Relaxed structures from a DFT study of CH2C(C)CH adsorbed on Ru/Si-terminated CsCl-type RuSi(110)

They can include metastable forms and reference structures, such as a clean host or a free molecule. Learned potentials proposed many of the starting structures, and made any amorphous part.

A slab (C4H3Ru32Si32), relaxed in rev-vdW-DF2 with the first 32 atoms held:
71
Lattice="10.1525 0 0 -3.3842 9.5719 0 0 0 22.5" pbc="T T F"
Ru 0.846 1.196 6
Si 3.384 1.196 6
Ru 5.922 1.196 6
Si 8.46 1.196 6
Si 0 3.59 6
Ru 2.538 3.59 6
Si 5.076 3.59 6
Ru 7.614 3.59 6
Ru -0.846 5.982 6
Si 1.692 5.982 6
Ru 4.23 5.982 6
Si 6.768 5.982 6
Si -1.692 8.375 6
Ru 0.846 8.375 6
Si 3.384 8.375 6
Ru 5.922 8.375 6
Si 0 0 8.072
Ru 2.538 0 8.072
Si 5.076 0 8.072
Ru 7.614 0 8.072
Ru -0.846 2.393 8.072
Si 1.692 2.393 8.072
Ru 4.23 2.393 8.072
Si 6.768 2.393 8.072
Si -1.692 4.786 8.072
Ru 0.846 4.786 8.072
Si 3.384 4.786 8.072
Ru 5.922 4.786 8.072
Ru -2.538 7.179 8.072
Si 0 7.179 8.072
Ru 2.538 7.179 8.072
Si 5.076 7.179 8.072
Ru 0.823 1.206 10.062
Si 3.386 1.222 10.143
Ru 5.928 1.18 10.075
Ru 2.523 3.6 10.096
Ru 7.616 3.59 10.081
Ru 4.229 5.986 10.084
Ru 0.852 8.367 10.132
Ru 5.924 8.366 10.103
Si 8.452 1.19 10.166
Si 0.004 3.586 10.208
Si 5.086 3.578 10.16
Ru -0.82 5.954 10.176
Si 1.719 5.995 10.191
Si 6.769 5.994 10.2
Si -1.755 8.408 10.175
Si 3.39 8.368 10.172
Ru 2.5 0.141 12.094
Ru 4.26 2.358 12.109
Ru 9.283 2.358 12.113
Ru 5.904 4.759 12.098
Si -0.241 7.479 12.108
Ru 4.211 9.541 12.116
Ru 0.978 4.679 12.247
Si 3.451 4.705 12.247
Ru 2.614 7.085 12.206
Ru 7.567 7.154 12.196
Si 1.732 2.416 12.316
Si 6.761 2.361 12.274
Si 8.385 4.662 12.315
Si 5.05 7.148 12.321
Si 6.759 9.528 12.258
Si 1.698 9.556 12.271
C 0.871 6.618 13.243
C -1.474 5.811 13.77
C 0.031 5.719 13.983
C 0.645 4.558 14.523
H 8.064 5.751 14.676
H 0.024 3.745 14.906
H 1.647 4.642 14.948

A slab (C4H3Ru32Si32), relaxed in rev-vdW-DF2 with the first 32 atoms held:
71
Lattice="10.1525 0 0 -3.3842 9.5719 0 0 0 22.5" pbc="T T F"
Ru 0.846 1.196 6
Si 3.384 1.196 6
Ru 5.922 1.196 6
Si 8.46 1.196 6
Si 0 3.59 6
Ru 2.538 3.59 6
Si 5.076 3.59 6
Ru 7.614 3.59 6
Ru -0.846 5.982 6
Si 1.692 5.982 6
Ru 4.23 5.982 6
Si 6.768 5.982 6
Si -1.692 8.375 6
Ru 0.846 8.375 6
Si 3.384 8.375 6
Ru 5.922 8.375 6
Si 0 0 8.072
Ru 2.538 0 8.072
Si 5.076 0 8.072
Ru 7.614 0 8.072
Ru -0.846 2.393 8.072
Si 1.692 2.393 8.072
Ru 4.23 2.393 8.072
Si 6.768 2.393 8.072
Si -1.692 4.786 8.072
Ru 0.846 4.786 8.072
Si 3.384 4.786 8.072
Ru 5.922 4.786 8.072
Ru -2.538 7.179 8.072
Si 0 7.179 8.072
Ru 2.538 7.179 8.072
Si 5.076 7.179 8.072
Ru 0.851 1.212 10.081
Ru 5.926 1.192 10.107
Ru 2.551 3.625 10.064
Si 5.057 3.583 10.15
Ru 7.624 3.578 10.065
Si 6.805 5.948 10.144
Ru -0.813 5.961 10.062
Ru 0.845 8.371 10.092
Si 3.35 1.207 10.16
Si 8.464 1.205 10.187
Si 0.007 3.584 10.169
Si 1.69 5.976 10.165
Ru 4.241 6.037 10.156
Si -1.682 8.365 10.158
Si 3.365 8.376 10.202
Ru 5.885 8.443 10.235
Ru 4.157 2.421 12.104
Ru 9.275 2.409 12.108
Ru 5.938 4.705 12.089
Ru 0.887 4.767 12.117
Ru -2.424 7.084 12.093
Ru -0.897 9.568 12.12
Si 4.912 0.063 12.197
Si 6.693 2.451 12.249
Ru 2.461 7.261 12.209
Ru 7.367 0.146 12.317
Si 1.636 2.349 12.267
Si 8.474 4.722 12.274
Si 3.398 4.836 12.26
Si 5.327 6.966 12.259
Si 0.04 7.184 12.322
Si -3.288 9.354 12.459
C 4.112 7.774 13.353
C 9.041 0.106 13.845
C 4.446 8.919 14.179
H 9.186 1.015 14.452
C 6.735 0.184 14.558
H 2.381 9.299 14.767
H 6.928 1.152 15.027

A slab (C4H3Ru32Si32), relaxed in rev-vdW-DF2 with the first 32 atoms held:
71
Lattice="10.1525 0 0 -3.3842 9.5719 0 0 0 22.5" pbc="T T F"
Ru 0.846 1.196 6
Si 3.384 1.196 6
Ru 5.922 1.196 6
Si 8.46 1.196 6
Si 0 3.59 6
Ru 2.538 3.59 6
Si 5.076 3.59 6
Ru 7.614 3.59 6
Ru -0.846 5.982 6
Si 1.692 5.982 6
Ru 4.23 5.982 6
Si 6.768 5.982 6
Si -1.692 8.375 6
Ru 0.846 8.375 6
Si 3.384 8.375 6
Ru 5.922 8.375 6
Si 0 0 8.072
Ru 2.538 0 8.072
Si 5.076 0 8.072
Ru 7.614 0 8.072
Ru -0.846 2.393 8.072
Si 1.692 2.393 8.072
Ru 4.23 2.393 8.072
Si 6.768 2.393 8.072
Si -1.692 4.786 8.072
Ru 0.846 4.786 8.072
Si 3.384 4.786 8.072
Ru 5.922 4.786 8.072
Ru -2.538 7.179 8.072
Si 0 7.179 8.072
Ru 2.538 7.179 8.072
Si 5.076 7.179 8.072
Ru 5.892 1.247 10.106
Ru 7.604 3.605 10.083
Ru -0.865 5.975 10.07
Ru 4.229 5.991 10.08
Si -1.711 8.348 10.107
Ru 0.85 8.347 10.053
Ru 5.925 8.385 10.073
Ru 0.881 1.212 10.161
Si 3.411 1.17 10.19
Si 8.454 1.189 10.166
Ru 2.595 3.541 10.194
Si -0.025 3.601 10.172
Si 5.09 3.611 10.157
Si 1.687 5.991 10.164
Si 6.773 5.987 10.171
Si 3.353 8.386 10.198
Ru 9.227 2.405 12.115
Ru 0.811 4.837 12.109
Ru 5.916 4.805 12.105
Ru -2.519 7.223 12.098
Ru -0.729 9.471 12.129
Ru 4.229 9.549 12.11
Si 6.779 2.356 12.2
Si -1.692 4.816 12.245
Si 3.376 4.797 12.181
Ru 2.574 7.137 12.15
Si 5.113 7.195 12.233
Si 10.138 0.035 12.252
Si 0.071 7.21 12.342
Ru 4.335 2.372 12.375
Si 1.433 2.503 12.406
Si 1.699 9.301 12.859
C 2.601 1.451 13.398
C 4.914 1.058 14.161
C 3.692 1.822 14.283
C 3.857 3.22 14.522
H 2.97 3.85 14.622
H 5.772 1.406 14.746
H 4.767 3.585 15.003

A slab (C4H3Ru32Si32), relaxed in rev-vdW-DF2 with the first 32 atoms held:
71
Lattice="10.1525 0 0 -3.3842 9.5719 0 0 0 22.5" pbc="T T F"
Ru 0.846 1.196 6
Si 3.384 1.196 6
Ru 5.922 1.196 6
Si 8.46 1.196 6
Si 0 3.59 6
Ru 2.538 3.59 6
Si 5.076 3.59 6
Ru 7.614 3.59 6
Ru -0.846 5.982 6
Si 1.692 5.982 6
Ru 4.23 5.982 6
Si 6.768 5.982 6
Si -1.692 8.375 6
Ru 0.846 8.375 6
Si 3.384 8.375 6
Ru 5.922 8.375 6
Si 0 0 8.072
Ru 2.538 0 8.072
Si 5.076 0 8.072
Ru 7.614 0 8.072
Ru -0.846 2.393 8.072
Si 1.692 2.393 8.072
Ru 4.23 2.393 8.072
Si 6.768 2.393 8.072
Si -1.692 4.786 8.072
Ru 0.846 4.786 8.072
Si 3.384 4.786 8.072
Ru 5.922 4.786 8.072
Ru -2.538 7.179 8.072
Si 0 7.179 8.072
Ru 2.538 7.179 8.072
Si 5.076 7.179 8.072
Ru 0.815 1.22 10.061
Ru 5.935 1.206 10.081
Ru 2.533 3.587 10.092
Ru 7.643 3.613 10.064
Ru 4.224 5.984 10.107
Si 6.769 5.962 10.15
Si -1.737 8.399 10.144
Ru 5.908 8.381 10.066
Si 3.371 1.203 10.158
Si 8.452 1.201 10.169
Si -0.005 3.586 10.165
Si 5.097 3.561 10.16
Ru -0.798 6.011 10.156
Si 1.699 5.965 10.203
Ru 0.922 8.363 10.235
Si 3.391 8.382 10.188
Ru 2.409 0.077 12.093
Ru 4.243 2.344 12.12
Ru 9.276 2.425 12.117
Ru 5.973 4.727 12.103
Ru 7.533 7.167 12.089
Ru 4.256 9.549 12.109
Ru 0.949 4.742 12.211
Si 3.498 4.653 12.197
Si 5.156 7.128 12.249
Si 6.746 2.327 12.267
Si 1.684 2.434 12.321
Si -1.649 4.815 12.26
Ru 2.759 6.994 12.318
Si -0.284 7.346 12.259
Si 6.702 9.562 12.275
Si 4.837 0.019 12.457
C 0.882 6.469 13.354
C 2.163 8.562 13.842
C 1.85 7.168 14.179
H 2.971 9.002 14.449
C 3.005 6.418 14.56
H 2.899 5.351 14.771
H 3.852 6.926 15.026

A slab (C4H3Ru32Si32), relaxed in rev-vdW-DF2 with the first 32 atoms held:
71
Lattice="10.1525 0 0 -3.3842 9.5719 0 0 0 22.5" pbc="T T F"
Ru 0.846 1.196 6
Si 3.384 1.196 6
Ru 5.922 1.196 6
Si 8.46 1.196 6
Si 0 3.59 6
Ru 2.538 3.59 6
Si 5.076 3.59 6
Ru 7.614 3.59 6
Ru -0.846 5.982 6
Si 1.692 5.982 6
Ru 4.23 5.982 6
Si 6.768 5.982 6
Si -1.692 8.375 6
Ru 0.846 8.375 6
Si 3.384 8.375 6
Ru 5.922 8.375 6
Si 0 0 8.072
Ru 2.538 0 8.072
Si 5.076 0 8.072
Ru 7.614 0 8.072
Ru -0.846 2.393 8.072
Si 1.692 2.393 8.072
Ru 4.23 2.393 8.072
Si 6.768 2.393 8.072
Si -1.692 4.786 8.072
Ru 0.846 4.786 8.072
Si 3.384 4.786 8.072
Ru 5.922 4.786 8.072
Ru -2.538 7.179 8.072
Si 0 7.179 8.072
Ru 2.538 7.179 8.072
Si 5.076 7.179 8.072
Ru 7.58 3.596 10.046
Ru 5.904 1.148 10.079
Ru 0.798 1.234 10.143
Ru 2.566 3.551 10.106
Ru -0.848 5.954 10.097
Ru 4.238 5.955 10.087
Si 3.365 8.336 10.126
Ru 0.812 8.353 10.078
Ru 5.927 8.37 10.055
Si 3.394 1.203 10.191
Si 8.421 1.212 10.225
Si -0.044 3.579 10.214
Si 1.681 5.967 10.163
Si 6.801 6.003 10.169
Si -1.677 8.405 10.159
Si 5.096 3.533 10.255
Ru 2.566 0.054 12.126
Ru 0.875 4.75 12.118
Ru 2.491 7.174 12.091
Ru -2.48 7.27 12.095
Ru 4.274 9.415 12.114
Si 5.114 0.021 12.207
Si 0.023 0.071 12.233
Ru 4.3 2.448 12.244
Ru 9.134 2.383 12.216
Si 3.396 4.82 12.206
Ru 5.878 4.937 12.173
Si 5.046 7.154 12.227
Si 1.733 2.399 12.291
Si 0.024 7.237 12.294
Si -1.47 5.097 12.424
C 7.682 3.778 13.177
Si 7.061 1.635 13.313
C 5.7 2.615 14.03
C 6.464 3.878 13.969
C 6 5.156 14.398
H 6.727 5.929 14.656
H 5.102 2.374 14.915
H 5.05 5.205 14.935
